Relaxed point defects in ScInPt4 (Amm2)

Each is one defect in a periodic cell, named by the atoms that it adds and removes. Nearby atoms may have rearranged, and its site needn't be the most stable one. Unless it was free, the lattice is the bulk crystal's, which may come from another functional.

One interstitial H atom (HIn2Pt8Sc2), relaxed in r2SCAN with the lattice free:
13
Lattice="4.0094 4.026 -0.0005 4.0094 -4.0259 0.0005 0 -6.0382 -6.2162" pbc="T T T"
In 4.069 -7.982 -4.352
In 4.043 -3.956 -4.352
Pt 2.051 -6.014 -4.327
Pt 6.061 -5.963 -4.243
H 6.061 -1.593 -2.691
Pt 6.061 -3.962 -2.181
Pt 2.051 -3.928 -2.137
Sc 0.103 -1.946 -2.025
Sc 4 -1.946 -2.025
Pt 4.06 -3.953 -0.179
Pt 4.052 0.073 -0.18
Pt 2.051 -1.946 -0.149
Pt 6.061 -1.94 -0.144
